Relaxed structures from a DFT study of these cases:
- the reaction C2H3O2* + H2 → AcOH + H* at a full inhibitor layer of acetic acid (bound by AcOH → C2H3O2* + ½ H2; 7.4 per nm²) on bare W(110)
- H2 adsorbed on a full inhibitor layer of acetic acid (bound by AcOH → C2H3O2* + ½ H2; 7.4 per nm²) on bare W(110)

They can include metastable forms and reference structures, such as a clean host or a free molecule. Learned potentials proposed many of the starting structures, and made any amorphous part.

A slab (C20H31O20W84), relaxed in r2SCAN+rVV10 with the first 42 atoms held:
155
Lattice="12.9382 0 0 -5.9863 11.47 0 0 0 27.5" pbc="T T F"
W 3.862 0.273 6
W 11.586 0.819 6
W 6.373 1.365 6
W 1.159 1.912 6
W 8.883 2.458 6
W 3.669 3.004 6
W -1.545 3.55 6
W 6.179 4.096 6
W 0.965 4.643 6
W 8.69 5.189 6
W 3.476 5.735 6
W -1.738 6.281 6
W 5.986 6.827 6
W 0.772 7.374 6
W 8.497 7.92 6
W 3.283 8.466 6
W -1.931 9.012 6
W 5.793 9.558 6
W 0.579 10.104 6
W -4.635 10.651 6
W 3.09 11.197 6
W 0 0 8.235
W 7.724 0.546 8.235
W 2.51 1.092 8.235
W 10.235 1.639 8.235
W 5.021 2.185 8.235
W -0.193 2.731 8.235
W 7.531 3.277 8.235
W 2.317 3.823 8.235
W 10.042 4.37 8.235
W 4.828 4.916 8.235
W -0.386 5.462 8.235
W 7.338 6.008 8.235
W 2.124 6.554 8.235
W -3.09 7.101 8.235
W 4.635 7.647 8.235
W -0.579 8.193 8.235
W 7.145 8.739 8.235
W 1.931 9.285 8.235
W -3.283 9.832 8.235
W 4.441 10.378 8.235
W -0.772 10.924 8.235
W 6.383 1.383 10.444
W 8.896 2.479 10.449
W 0.56 10.097 10.446
W 3.859 0.269 10.466
W 11.594 0.813 10.459
W 1.167 1.915 10.467
W 3.678 3.016 10.47
W -1.546 3.55 10.458
W 6.175 4.097 10.478
W 0.976 4.641 10.47
W 8.68 5.191 10.461
W 3.474 5.735 10.472
W -1.731 6.282 10.468
W 5.969 6.817 10.481
W 0.771 7.371 10.493
W 8.492 7.915 10.47
W 3.269 8.467 10.474
W -1.943 8.994 10.456
W 5.789 9.558 10.48
W -4.628 10.643 10.47
W 3.087 11.2 10.451
W 7.731 0.524 12.538
W -0.734 10.932 12.555
W 12.926 0.012 12.661
W 2.531 1.085 12.678
W 10.232 1.646 12.657
W 5.03 2.144 12.666
W -0.18 2.725 12.655
W 7.537 3.246 12.67
W 2.318 3.844 12.697
W 10.04 4.344 12.66
W -0.404 5.465 12.663
W 7.349 5.952 12.679
W 2.118 6.571 12.702
W -3.118 7.086 12.666
W 4.636 7.631 12.672
W -0.588 8.173 12.72
W 7.137 8.747 12.667
W 1.946 9.323 12.689
W -3.325 9.827 12.707
W 4.438 10.406 12.685
W 4.826 4.906 12.793
H -1.516 9.627 13.607
O 10.224 1.885 14.739
O 7.407 2.669 14.703
O -0.017 2.843 14.722
O 9.967 4.095 14.732
O -0.442 5.626 14.735
O 7.615 6.029 14.734
O -3.286 6.917 14.732
O 6.914 8.625 14.749
O 2.011 9.137 14.729
O 6.717 11.443 14.74
O 2.461 0.842 14.758
O 5.269 2.049 14.751
O 2.045 3.685 14.765
O 4.869 4.878 14.764
O 2.165 6.917 14.808
O -0.624 7.843 14.816
O 4.863 7.757 14.751
O -3.435 10.083 14.803
O 4.653 10.602 14.757
C 6.396 2.193 15.309
C 10.041 2.985 15.337
C 1.006 3.253 15.343
C 8.649 6.437 15.338
C 5.659 11.104 15.343
C -0.596 6.708 15.371
C 2.141 8.053 15.367
C 5.9 8.16 15.351
C -3.499 11.205 15.375
C 5.032 4.792 16.054
H 2.974 5.393 16.303
H 7.023 0.645 16.582
O 6.095 4.526 16.6
C 6.574 1.64 16.684
C 9.886 2.998 16.823
C 0.974 3.224 16.838
C 8.709 6.366 16.828
C 5.929 8.05 16.843
C 5.602 11.33 16.821
C 3.801 5.009 16.89
C -0.714 6.616 16.86
C 2.241 8.209 16.852
C -3.522 11.24 16.872
H 11.801 0.911 17.012
H 9.014 3.602 17.076
H -1.265 5.714 17.122
H 9.611 5.83 17.113
H 5.962 6.993 17.112
H 2.994 8.969 17.059
H 1.568 0.292 17.206
H 3.328 0.333 17.232
H 5.609 1.544 17.176
H 9.766 1.991 17.21
H 1.817 2.642 17.209
H 0.042 2.787 17.187
H 1.074 4.236 17.23
H 7.834 5.858 17.222
H 8.794 7.377 17.231
H 6.805 8.547 17.25
H 1.291 8.596 17.227
H 4.622 11.073 17.216
H 7.232 2.27 17.273
H 10.762 3.464 17.281
H 3.533 4.042 17.318
H 0.282 6.527 17.297
H -1.205 7.498 17.264
H 5.023 8.475 17.27
H -3.501 10.231 17.277
H 6.371 10.742 17.323
H 2.493 7.28 17.354
H 4.055 5.667 17.723
